Relaxed point defects in Mo4Ti20N23 (P4/mmm)

Each is one defect in a periodic cell, named by the atoms that it adds and removes. Nearby atoms may have rearranged, and its site needn't be the most stable one. Unless it was free, the lattice is the bulk crystal's, which may come from another functional.

One N vacancy (Mo8N45Ti40), relaxed in r2SCAN:
93
Lattice="5.9897 5.9897 0 -5.9897 5.9897 0 0 0 12.7001" pbc="T T T"
Mo -1.389 1.389 0
Mo 1.404 1.404 0
N -2.995 2.995 0
N 0.01 2.995 0
Mo -4.601 4.601 0
Mo -1.389 4.601 0
Mo 1.404 4.586 0
Mo 4.586 4.586 0
N -2.995 6 0
N 2.995 5.979 0
Mo -1.404 7.394 0
Mo 1.389 7.379 0
N -0.01 8.984 0
Ti 0 0 2.071
N 1.5 1.5 2.137
Ti -2.995 2.995 2.067
Ti -0.009 2.995 2.065
Ti 2.995 2.995 2.15
N 1.5 4.489 2.137
N 4.489 4.489 2.137
Ti -2.995 5.981 2.065
Ti 0 5.99 2.071
Ti 2.995 5.998 2.065
N -1.5 7.49 2.137
Ti 0.009 8.984 2.065
N -1.494 1.494 2.159
N -4.496 4.496 2.159
N -1.494 4.496 2.159
N 1.494 7.484 2.159
N 0 0 4.217
Ti 1.5 1.5 4.231
N -2.995 2.995 4.221
N 0.002 2.995 4.216
N 2.995 2.995 4.231
Ti 1.5 4.489 4.231
Ti 4.489 4.489 4.231
N -2.995 5.992 4.216
N 0 5.99 4.217
N 2.995 5.987 4.216
Ti -1.5 7.49 4.231
N -0.002 8.984 4.216
Ti -1.495 1.495 4.271
Ti -4.494 4.494 4.271
Ti -1.495 4.494 4.271
Ti 1.495 7.485 4.271
Ti 0 0 6.35
N -1.496 1.496 6.35
N 1.496 1.496 6.35
Ti -2.995 2.995 6.35
Ti -0.006 2.995 6.35
Ti 2.995 2.995 6.35
N -4.493 4.493 6.35
N -1.496 4.493 6.35
N 1.496 4.494 6.35
N 4.494 4.494 6.35
Ti -2.995 5.984 6.35
Ti 0 5.99 6.35
Ti 2.995 5.996 6.35
N -1.496 7.486 6.35
N 1.496 7.486 6.35
Ti 0.006 8.984 6.35
Ti -1.495 1.495 8.429
Ti -4.494 4.494 8.429
Ti -1.495 4.494 8.429
Ti 1.495 7.485 8.429
N 0 0 8.483
Ti 1.5 1.5 8.47
N -2.995 2.995 8.48
N 0.002 2.995 8.484
N 2.995 2.995 8.469
Ti 1.5 4.489 8.47
Ti 4.489 4.489 8.47
N -2.995 5.992 8.484
N 0 5.99 8.483
N 2.995 5.987 8.484
Ti -1.5 7.49 8.47
N -0.002 8.984 8.484
N -1.494 1.494 10.541
N -4.496 4.496 10.541
N -1.494 4.496 10.541
N 1.494 7.484 10.541
Ti 0 0 10.63
N 1.5 1.5 10.563
Ti -2.995 2.995 10.634
Ti -0.009 2.995 10.635
Ti 2.995 2.995 10.55
N 1.5 4.489 10.563
N 4.489 4.489 10.563
Ti -2.995 5.981 10.635
Ti 0 5.99 10.63
Ti 2.995 5.998 10.635
N -1.5 7.49 10.563
Ti 0.009 8.984 10.635
